Relaxed structures: In0.4375Ga0.5625As0.1875P0.8125/In0.5625Ga0.4375As0.0625P0.9375 on GaAs(001)

Each layer is strained to the substrate's lattice, and an alloy is one quasirandom cell.

A superlattice of the two layers (As5Ga23In25P43), relaxed in r2SCAN:
96
Lattice="7.9917 0 0 0 7.9917 0 0 0 34.3012" pbc="T T T"
Ga 4.082 7.957 0.738
In 7.911 7.965 0.707
In 4.029 4.027 0.812
In 7.951 4.037 0.756
As 2.094 7.885 2.126
P 5.896 0.003 2.248
P 1.98 4.102 2.266
P 6.005 3.981 2.371
Ga 5.959 1.959 3.645
Ga 2.025 5.994 3.64
Ga 5.968 6.019 3.593
In 2.021 1.993 3.65
P 7.975 6.09 4.873
P 7.88 1.891 5.013
P 4.016 5.991 4.97
P 4.098 2.002 5.111
Ga 4.055 7.942 6.347
Ga 7.926 7.935 6.334
Ga 4.06 4.048 6.362
In 7.936 4.041 6.364
As 1.992 7.906 7.685
P 5.993 7.885 7.71
As 2.106 4.083 7.809
P 5.886 4.101 7.824
In 5.96 1.967 9.179
Ga 2.028 6.041 9.25
Ga 5.964 6.027 9.169
In 2.03 1.955 9.279
P 7.96 5.997 10.478
P 4.032 6.107 10.577
P 7.96 2.016 10.695
P 4.029 1.891 10.792
In 4.021 4.058 12.093
In 7.954 4.071 12.139
Ga 4.065 7.935 12.094
In 7.915 7.939 12.104
As 2.103 7.882 13.512
P 2.015 4.109 13.601
P 5.876 7.964 13.613
P 5.961 4.01 13.696
In 2.05 2.015 15.001
Ga 5.931 1.974 14.957
Ga 2.051 5.976 15.004
Ga 5.94 6.005 14.979
P 7.986 6.021 16.193
P 7.868 1.968 16.283
P 4.006 5.988 16.393
P 4.115 1.995 16.485
In 7.943 4.026 17.72
Ga 4.044 4.023 17.765
Ga 4.03 7.957 17.768
In 7.96 7.956 17.795
P 2.115 0.001 19.138
P 2.088 3.989 19.075
P 5.904 4.098 19.214
P 5.876 7.883 19.239
In 2.062 2.024 20.648
In 5.946 2.004 20.64
In 2.049 5.964 20.639
Ga 5.938 5.981 20.635
P 7.877 5.998 21.974
P 0.003 1.979 22.095
P 4.111 5.902 22.122
P 4.011 2.093 22.244
Ga 4.081 4.033 23.568
In 7.911 4.026 23.553
In 7.948 7.946 23.595
In 4.028 7.957 23.598
As 2.1 4.103 24.967
P 5.888 3.998 25.089
P 2.002 7.882 25.071
P 5.976 0.004 25.182
Ga 5.949 5.979 26.438
In 2.048 1.985 26.471
Ga 5.941 2.019 26.453
Ga 2.047 6.009 26.466
P 7.988 5.966 27.665
P 7.877 2.026 27.773
P 4.009 5.997 27.85
P 4.111 2 27.96
Ga 4.032 4.034 29.233
Ga 4.045 7.959 29.232
In 7.947 7.956 29.203
In 7.963 4.035 29.274
P 2.096 0 30.553
P 2.122 3.998 30.609
P 5.873 4.107 30.709
P 5.9 7.886 30.69
In 2.071 1.975 32.116
In 5.938 1.995 32.111
In 2.058 6.019 32.12
Ga 5.932 6.003 32.111
P 7.878 5.986 33.441
P 0.005 2.019 33.552
P 4.114 6.074 33.613
P 4.01 1.912 33.727
